Relaxed point defects in ZrIr2Si2 (I4/mmm)

Each is one defect in a periodic cell, named by the atoms that it adds and removes. Nearby atoms may have rearranged, and its site needn't be the most stable one. Unless it was free, the lattice is the bulk crystal's, which may come from another functional.

One interstitial H atom (HIr4Si4Zr2), relaxed in r2SCAN with the lattice free:
11
Lattice="3.9647 3.9893 0 3.9733 -3.9978 0 -1.9866 1.9989 -4.9527" pbc="T T T"
H 3.909 1.949 -4.23
Si 3.926 -0.139 -3.791
Si 3.891 4.036 -3.791
Ir 5.895 -0.05 -2.455
Ir 1.926 -0.046 -2.53
Ir 3.909 1.949 -2.523
Ir 3.913 -2.045 -2.407
Si 1.945 1.932 -1.16
Si 5.873 1.966 -1.16
Zr 3.829 0.004 -0.038
Zr 3.989 3.894 -0.038
